Relaxed structures: F-43m InP(110) on P21/c As2Se3(010)

2 cells of InP(110) on 1 of As2Se3(010), with [1-10] along [100]; the film is strained by +3.8% and +2.7% in the plane and −2.0% along its normal. The learned potential PET-MAD placed the film on the substrate, for up to three pairs of terminations. DFT then relaxed up to 6 Å on each side of the interface, with the rest of the substrate held and the rest of the film rigid, and the same atoms of each slab alone.

The interface (20 As, 22 In, 22 P and 30 Se atoms), relaxed in r2SCAN+rVV10:
94
Lattice="4.3063 0 0 -0.1093 12.1222 0 0 0 60.48" pbc="T T F"
Se 2.314 10.37 7.421
Se 2.379 4.961 7.576
As 3.853 12.05 8.27
As 3.94 3.297 8.412
Se 0.331 7.639 8.469
Se 2.532 1.573 9.409
As 1.745 9.346 9.504
As 1.745 6.024 9.622
Se 0.171 11.004 10.328
Se 0.216 4.325 10.505
Se 4.123 7.921 12.405
Se 4.177 1.185 12.69
As 2.615 6.195 13.252
As 2.608 2.859 13.471
Se 1.805 10.65 13.517
Se 4.013 4.589 14.477
As 0.4 8.92 14.524
As 0.517 0.134 14.742
Se 1.97 7.246 15.305
Se 2.025 1.86 15.589
Se 2.172 10.262 17.396
Se 2.227 4.877 17.681
As 3.68 11.988 18.243
As 3.797 3.203 18.462
Se 0.184 7.533 18.508
Se 2.391 1.472 19.468
As 1.589 9.264 19.515
As 1.582 5.927 19.733
Se 0.02 10.938 20.296
Se 0.074 4.201 20.581
Se 4.123 7.921 22.387
Se 4.177 1.185 22.672
As 2.615 6.195 23.234
As 2.608 2.859 23.453
Se 1.805 10.65 23.499
Se 4.013 4.589 24.459
As 0.4 8.92 24.506
As 0.517 0.134 24.724
Se 1.97 7.246 25.287
Se 2.025 1.86 25.572
Se 2.107 10.242 27.474
Se 2.111 4.843 27.641
As 3.658 11.897 28.244
As 3.677 3.227 28.482
Se 0.121 7.562 28.688
Se 2.284 1.423 29.261
As 1.548 5.869 29.731
As 1.594 9.223 29.738
Se 4.162 10.866 30.452
Se 4.255 4.241 30.687
P 1.74 7.797 32.339
P 2.105 1.852 32.427
In 4.267 0.544 32.803
In 3.883 6.447 32.76
In 1.96 3.221 34.542
In 1.857 9.297 34.477
P 4.022 10.749 34.51
P 4.091 4.702 34.593
In 4.096 0.19 36.59
P 1.938 1.666 36.603
In 4.08 6.292 36.615
P 1.921 7.758 36.563
In 1.936 3.232 38.632
P 4.082 4.701 38.632
In 1.881 9.293 38.632
P 4.027 10.762 38.632
In 4.117 0.201 40.672
P 1.956 1.671 40.672
In 4.062 6.262 40.672
P 1.901 7.732 40.672
In 1.936 3.232 42.711
P 4.082 4.701 42.711
In 1.881 9.293 42.711
P 4.027 10.762 42.711
In 4.117 0.201 44.751
P 1.956 1.671 44.751
In 4.062 6.262 44.751
P 1.901 7.732 44.751
In 1.936 3.232 46.791
P 4.082 4.701 46.791
In 1.881 9.293 46.791
P 4.027 10.762 46.791
In 4.121 0.219 48.796
In 4.066 6.28 48.796
P 1.962 1.699 48.853
P 1.908 7.76 48.853
In 1.951 3.254 50.936
P 4.096 4.7 50.863
In 1.896 9.316 50.936
P 4.042 10.761 50.863
In 4.118 0.619 52.444
In 4.063 6.68 52.444
P 1.966 1.817 53.077
P 1.911 7.878 53.077

The strained slab of F-43m InP(110) alone (22 In and 22 P atoms), relaxed in r2SCAN+rVV10:
44
Lattice="4.3063 0 0 -0.1093 12.1222 0 0 0 34.56" pbc="T T F"
P 1.951 1.823 6.9
P 1.897 7.884 6.9
In 4.106 0.626 7.542
In 4.052 6.687 7.542
In 1.932 3.244 9.04
In 1.878 9.305 9.04
P 4.079 4.701 9.123
P 4.024 10.762 9.123
P 1.949 1.698 11.14
P 1.895 7.759 11.14
In 4.109 0.218 11.185
In 4.054 6.279 11.185
In 1.927 3.232 13.2
P 4.073 4.701 13.2
In 1.872 9.293 13.2
P 4.018 10.762 13.2
In 4.107 0.201 15.24
P 1.947 1.671 15.24
In 4.052 6.262 15.24
P 1.892 7.732 15.24
In 1.927 3.232 17.28
P 4.073 4.701 17.28
In 1.872 9.293 17.28
P 4.018 10.762 17.28
In 4.107 0.201 19.319
P 1.947 1.671 19.32
In 4.052 6.262 19.319
P 1.892 7.732 19.32
In 1.927 3.232 21.359
P 4.073 4.701 21.359
In 1.872 9.293 21.359
P 4.018 10.762 21.359
In 4.111 0.219 23.364
P 1.953 1.699 23.421
In 4.057 6.28 23.364
P 1.898 7.76 23.421
P 4.087 4.7 25.431
P 4.032 10.761 25.431
In 1.941 3.255 25.504
In 1.887 9.316 25.504
In 4.108 0.619 27.012
In 4.054 6.68 27.012
P 1.956 1.817 27.645
P 1.902 7.878 27.645
